Relaxed surfaces of MgAl2S4 (I-4)

Miller indices refer to the conventional cell with roughly a = 5.5 Å, c = 10.1 Å. A slab's termination, or an adsorbate's site, needn't be the most stable one. Unless it was free, the lattice is the bulk crystal's, which may come from another functional.

A (101) slab (6 Al, 3 Mg and 12 S atoms), relaxed in r2SCAN with the first 7 atoms held:
21
Lattice="5.5248 0 0 -2.7624 5.7812 0 0 0 27.5438" pbc="T T F"
S 1.257 4.986 12.013
Mg 2.762 3.141 12.632
S 1.337 1.258 13.322
Al 0 5.372 13.846
S -1.257 3.624 14.517
Al 0 1.821 15.059
S 4.188 0.057 15.53
S 3.997 1.862 7.119
Mg 5.299 0.208 8.098
S 1.371 3.898 8.506
Al 2.859 2.22 8.907
S 1.561 0.498 9.719
Al -0.02 4.42 10.175
S 4.188 2.688 10.739
S 1.214 2.324 16.943
Mg 2.739 0.511 17.402
S -1.318 4.336 18.245
Al 0.013 2.566 18.82
S 4.185 0.848 19.427
Al 2.394 4.645 19.409
S 1.392 3.073 20.488

A (100) slab (8 Al, 4 Mg and 16 S atoms), relaxed in r2SCAN:
28
Lattice="5.5248 0 0 0 10.1571 0 0 0 25.4578" pbc="T T F"
S 3.927 1.2 7.019
S 1.354 3.848 7.255
Al 2.782 2.487 8.3
Mg 5.234 0.372 8.722
Al 0.317 4.633 8.941
S 4.044 3.774 9.82
S 1.547 1.349 9.941
S 1.246 6.405 9.938
S 4.091 8.818 10.085
Al 2.722 0.007 11.301
Mg 2.796 5.142 11.404
Al 5.507 7.63 11.375
S 3.999 1.344 12.628
S 1.418 8.855 12.606
S 4.288 6.423 12.83
S 1.344 3.777 12.852
Mg 5.492 0.063 14.054
Al 2.78 2.551 14.083
Al 0.041 5.086 14.156
S 4.196 3.739 15.373
S 1.516 1.327 15.52
S 1.216 6.428 15.517
S 4.243 8.852 15.638
Al 2.445 9.711 16.517
Mg 3.053 5.45 16.736
Al 5.505 7.565 17.158
S 1.408 8.927 18.203
S 4.36 6.279 18.439

A (121) slab (10 Al, 5 Mg and 20 S atoms), relaxed in r2SCAN with the first 12 atoms held:
35
Lattice="6.4073 0 0 0.7386 10.0775 0 0 0 25.9097" pbc="T T F"
S 2.168 2.088 11.245
Al 6.407 1.514 11.547
S 1.298 5.875 11.962
Al 5.586 5.126 12.148
S 7.077 9.529 12.476
Mg 4.764 8.738 12.748
S 5.392 3.011 12.908
S 4.55 6.457 13.645
Al 2.382 5.883 13.948
S 2.941 0.167 14.362
Al 1.56 9.495 14.548
S 2.313 3.82 14.877
S 3.599 7.12 7.146
S 2.439 0.83 7.63
Al 1.692 6.395 7.855
Mg 0.292 0.176 8.185
S 1.113 4.393 8.157
S 6.742 7.985 8.622
Al 4.64 7.27 9.071
Al 3.157 0.727 9.649
S 5.296 1.547 9.63
Mg 2.343 4.264 10.141
S 4.613 5.242 10.166
S 3.731 8.728 10.586
Mg 6.38 3.048 15.073
S 1.594 7.379 15.474
S 6.276 0.782 16.068
Al 4.109 0.25 16.354
S 5.234 4.653 16.763
Mg 3.611 6.68 16.843
Al 3.023 3.711 17.006
Al 6.64 6.41 17.122
S 5.265 8.198 17.575
S 3.186 1.676 17.819
S 2.004 5.438 18.227

A (110) slab (16 Al, 8 Mg and 32 S atoms), relaxed in r2SCAN:
56
Lattice="7.8133 0 0 0 10.1571 0 0 0 29.9466" pbc="T T F"
S 7.035 3.355 7.659
S 2.803 4.765 7.796
S 2.282 8.537 7.866
S 4.842 1.202 8.362
Al 3.423 6.808 8.425
Al 0.976 3.864 8.774
Mg 4.904 3.741 8.855
S 5.493 6.627 9.112
Al 3.279 10.069 9.149
Mg 7.051 1.125 9.178
S 1.663 1.609 9.424
S 0.296 4.184 10.942
S 7.407 9.313 10.933
Al 5.6 7.924 10.96
S 3.656 9.056 11.14
S 3.946 3.791 11.261
Al 1.962 2.76 11.371
S 5.735 6.658 12.853
Al 7.72 0.156 12.953
Al 3.962 5.27 12.968
Mg 3.879 0.296 13.108
S 5.963 1.57 13.1
Mg 7.804 5.368 13.085
S 2.099 6.582 13.076
S 1.739 1.484 13.159
S 3.965 3.985 14.833
S 0.039 9.013 14.813
Al 1.967 7.842 14.939
Al 5.847 2.763 15.007
S 7.774 3.934 15.134
S 3.848 9.064 15.114
Mg 3.934 5.374 16.839
S 1.85 6.648 16.847
S 6.074 6.562 16.787
Mg 0.009 0.289 16.862
S 5.714 1.503 16.871
Al 3.851 0.192 16.978
Al 0.094 5.234 16.993
S 2.078 1.579 17.094
Al 5.852 7.839 18.576
S 3.868 8.87 18.686
S 4.157 3.977 18.807
Al 2.213 2.846 18.987
S 0.407 4.234 19.014
S 7.518 9.263 19.005
S 6.15 6.687 20.523
S 2.321 1.548 20.834
Al 4.535 4.991 20.798
Mg 0.763 6.204 20.769
Mg 2.909 8.819 21.092
Al 6.837 8.942 21.172
Al 4.39 1.73 21.521
S 2.971 6.28 21.584
S 5.531 3.459 22.081
S 5.01 9.843 22.151
S 0.778 8.433 22.287
